Relaxed surfaces of LuCaHfBa3Li3O9 (C2221)

Miller indices refer to the conventional cell with roughly a = 10.3 Å, b = 11.6 Å, c = 8.6 Å. A slab's termination, or an adsorbate's site, needn't be the most stable one. Unless it was free, the lattice is the bulk crystal's, which may come from another functional.

A (110) slab (12 Ba, 4 Ca, 4 Hf, 12 Li, 4 Lu and 36 O atoms), relaxed in r2SCAN:
72
Lattice="7.741 0 0 0 8.4697 0 0 0 30.6979" pbc="T T F"
Li 4.019 6.306 8.003
Ba 0.773 6.597 8.41
O 5.865 6.222 8.589
O 3.507 4.641 8.653
O 3.174 7.841 8.657
Ca 5.34 0.018 9.024
Ba 2.249 2.235 9.162
Hf 5.427 4.267 9.21
O 7.712 0.419 9.34
O 7.498 3.825 9.268
O 5.031 2.257 9.387
Li 6.954 2.081 9.716
Li 6.312 6.412 10.521
Ba 3.165 6.453 10.943
O 5.505 4.766 11.112
O 0.455 6.363 11.066
O 5.589 7.952 11.273
Lu 0 0.033 11.495
Lu 0.092 4.205 11.497
O 2.159 3.627 11.671
O 7.292 2.121 11.903
O 2.201 0.453 11.999
Ba 4.508 2.002 12.024
Li 1.476 2.102 12.494
Li 0.859 6.343 13.055
Ba 5.49 6.345 13.533
O 0.047 4.76 13.622
O 2.741 6.457 13.675
O 0.208 7.966 13.76
Ca 2.318 4.225 14.042
Hf 2.289 8.456 14.091
O 4.315 0.49 14.318
O 1.849 2.003 14.462
Ba 6.852 2.164 14.594
O 4.601 3.71 14.571
Li 3.736 2.107 15.089
Li 3.157 6.341 15.609
Ba 0.041 6.399 16.104
O 2.292 7.945 16.127
O 5.044 6.238 16.236
O 2.578 4.725 16.38
Hf 4.604 4.221 16.607
Ca 4.575 8.46 16.656
O 6.685 3.731 16.938
O 4.152 2.222 17.023
O 6.845 0.525 17.076
Ba 1.403 2.11 17.165
Li 6.034 2.108 17.643
Li 5.417 6.337 18.204
O 4.692 4.688 18.699
Ba 2.385 6.237 18.674
O 7.342 6.356 18.795
O 4.734 7.862 19.027
Lu 6.893 4.268 19.203
Lu 6.8 8.44 19.201
O 1.303 3.718 19.425
O 1.388 0.531 19.586
O 6.438 2.128 19.632
Ba 3.728 2.218 19.755
Li 0.581 2.177 20.177
Li 7.68 6.316 20.982
O 1.862 6.492 21.311
O 6.922 4.654 21.358
O 7.136 8.06 21.43
Hf 1.466 0.032 21.488
Ba 4.644 6.47 21.536
Ca 1.553 4.253 21.674
O 3.386 0.406 22.045
O 3.719 3.606 22.041
O 1.028 1.987 22.109
Ba 6.119 2.362 22.288
Li 2.874 2.071 22.695

A (011) slab (18 Ba, 6 Ca, 6 Hf, 18 Li, 6 Lu and 54 O atoms), relaxed in r2SCAN:
108
Lattice="10.3303 0 0 0 14.3079 0 0 0 26.5104" pbc="T T F"
Li 3.445 1.257 7.818
Li 6.939 1.34 7.784
Li 10.298 1.289 7.809
O 8.619 0.409 8.435
O 5.149 0.453 8.5
O 1.732 0.504 8.585
O 0.204 3.035 8.766
O 3.347 2.96 8.815
O 6.794 3.167 8.762
O 1.828 10.591 9.483
O 4.906 10.663 9.48
O 8.735 10.744 9.459
Lu 5.178 2.212 9.744
Ca 8.621 2.237 9.732
Ca 6.891 9.306 9.7
Ba 6.906 13.236 9.719
Ba 10.305 13.173 9.74
Hf 1.71 2.211 9.755
Lu 10.302 9.328 9.837
Ba 3.448 13.156 9.812
Ba 6.891 5.551 9.943
O 8.752 7.743 9.903
O 4.912 7.842 9.916
Hf 3.434 9.325 9.925
O 1.826 7.854 10.02
Ba 0.021 5.684 10.087
Ba 3.439 5.678 10.106
O 0.169 1.327 11.109
O 3.379 1.305 11.125
O 6.795 1.294 11.151
O 1.729 3.835 11.162
O 5.175 3.949 11.202
O 8.608 4.027 11.275
Li 1.698 10.9 11.313
Li 5.217 10.887 11.289
Li 8.56 10.899 11.275
Li 6.903 3.07 11.721
Li 0 3.084 11.75
Li 3.44 3.069 11.781
O 3.438 9.932 11.811
O 10.317 10.025 11.864
O 6.885 10.125 11.95
O 1.616 12.638 12.006
O 5.345 12.607 12.061
O 8.509 12.613 12.103
O 3.566 6.119 12.808
O 10.126 6.056 12.849
O 6.994 6.023 12.876
Ba 5.18 0.941 13.202
Ba 8.59 0.923 13.199
Ba 1.717 0.952 13.191
Ca 1.732 4.647 13.255
Lu 5.167 4.647 13.255
Hf 8.604 4.647 13.255
Ba 1.717 8.342 13.32
Ba 5.18 8.354 13.308
Ba 8.59 8.372 13.311
Ca 3.441 11.801 13.255
Hf 6.875 11.801 13.255
Lu 10.328 11.801 13.255
O 6.994 3.271 13.635
O 3.566 3.175 13.702
O 10.126 3.238 13.662
O 5.345 10.995 14.449
O 8.509 10.989 14.408
O 1.616 10.964 14.505
O 6.885 13.477 14.561
O 10.317 13.577 14.646
Li 3.44 6.226 14.729
O 3.438 13.67 14.7
Li 0 6.21 14.76
Li 6.903 6.224 14.789
O 8.608 5.267 15.236
Li 1.698 12.702 15.198
Li 5.217 12.715 15.221
Li 8.56 12.703 15.235
O 5.175 5.346 15.308
O 1.729 5.459 15.349
O 0.169 7.967 15.402
O 3.379 7.989 15.385
O 6.795 8 15.359
Ba 0.021 3.61 16.424
Ba 3.439 3.617 16.404
O 1.826 1.44 16.49
O 4.912 1.452 16.594
O 8.752 1.551 16.607
Ba 6.891 3.744 16.567
Hf 3.434 14.277 16.585
Ba 3.448 10.446 16.699
Lu 10.302 14.274 16.673
Hf 1.71 7.083 16.755
Lu 5.178 7.082 16.767
Ca 8.621 7.057 16.778
Ba 6.906 10.366 16.791
Ba 10.305 10.429 16.77
Ca 6.891 14.296 16.81
O 4.906 12.939 17.03
O 1.828 13.011 17.028
O 8.735 12.858 17.052
O 6.794 6.127 17.748
O 0.204 6.259 17.745
O 3.347 6.334 17.695
O 1.732 8.79 17.926
O 5.149 8.841 18.01
O 8.619 8.885 18.076
Li 3.445 8.037 18.692
Li 6.939 7.954 18.726
Li 10.298 8.005 18.701

A (110) slab (18 Ba, 6 Ca, 6 Hf, 18 Li, 6 Lu and 54 O atoms), relaxed in r2SCAN with the first 44 atoms held:
108
Lattice="7.741 0 0 0 8.4697 0 0 0 38.3924" pbc="T T F"
O 1.839 2.006 14.475
Ba 6.846 2.151 14.626
O 4.585 3.715 14.593
Li 3.72 2.117 15.104
Li 3.172 6.352 15.594
Ba 0.047 6.386 16.072
O 2.308 7.95 16.105
O 5.054 6.241 16.223
O 2.57 4.754 16.398
Ca 4.598 0 16.634
Hf 4.591 4.235 16.627
O 6.874 0.545 17.046
O 4.139 2.229 17.043
O 6.668 3.736 16.954
Ba 1.396 2.117 17.186
Li 6.02 2.105 17.65
Li 5.452 6.365 18.159
Ba 2.355 6.319 18.649
O 4.688 4.734 18.727
O 7.359 6.352 18.778
O 4.758 7.925 18.942
Lu 6.883 0 19.185
Lu 6.903 4.235 19.208
O 1.287 3.69 19.45
O 6.426 2.117 19.614
O 1.356 0.499 19.666
Ba 3.69 2.084 19.744
Li 0.593 2.13 20.233
Li 0.025 6.34 20.742
Ba 4.649 6.352 21.206
O 6.911 4.779 21.346
O 1.905 6.464 21.35
O 7.118 7.97 21.439
Hf 1.454 0 21.766
Ca 1.447 4.235 21.758
O 3.474 0.52 21.995
O 0.99 2.006 22.169
Ba 5.998 2.151 22.32
O 3.736 3.715 22.287
Li 2.872 2.117 22.798
Li 2.324 6.352 23.289
Ba 6.94 6.386 23.767
O 1.46 7.95 23.799
O 4.206 6.241 23.918
Li 4.018 6.312 8.004
Ba 0.77 6.592 8.414
O 5.863 6.226 8.588
O 3.504 4.649 8.66
O 3.172 7.852 8.655
Ca 5.342 0.023 9.025
Ba 2.248 2.216 9.172
Hf 5.423 4.272 9.212
O 7.713 0.425 9.34
O 7.496 3.832 9.274
O 5.031 2.262 9.387
Li 6.952 2.088 9.717
Li 6.311 6.415 10.522
Ba 3.161 6.459 10.942
O 5.501 4.771 11.116
O 0.452 6.367 11.067
O 5.588 7.957 11.271
Lu 7.736 0.04 11.497
Lu 0.091 4.208 11.502
O 2.156 3.638 11.687
O 7.287 2.127 11.91
O 2.199 0.467 11.99
Ba 4.512 2.019 12.03
Li 1.468 2.11 12.503
Li 0.863 6.35 13.048
Ba 5.487 6.342 13.523
O 0.044 4.773 13.63
O 2.744 6.463 13.667
O 0.21 7.97 13.755
Ca 2.314 4.23 14.049
Hf 2.292 8.467 14.085
O 4.317 0.51 14.307
O 1.728 4.745 24.085
Hf 3.752 4.232 24.308
Ca 3.731 8.465 24.343
O 5.835 3.735 24.637
O 3.301 2.228 24.725
O 6 0.539 24.762
Ba 0.557 2.107 24.869
Li 5.182 2.115 25.345
Li 4.577 6.345 25.889
O 3.846 4.702 26.402
Ba 1.533 6.254 26.362
O 6.498 6.362 26.483
O 3.889 7.873 26.706
Lu 6.049 4.275 26.895
Lu 5.954 8.443 26.89
O 0.457 3.722 27.121
O 0.544 0.536 27.277
O 5.593 2.132 27.325
Ba 2.884 2.224 27.451
Li 7.475 2.181 27.871
Li 6.833 6.322 28.676
O 1.013 6.496 29.005
O 6.073 4.66 29.052
O 6.29 8.067 29.118
Hf 0.622 0.038 29.18
Ba 3.796 6.451 29.22
Ca 0.703 4.258 29.367
O 2.541 0.414 29.732
O 2.872 3.618 29.738
O 0.181 1.991 29.805
Ba 5.274 2.357 29.978
Li 2.026 2.078 30.388
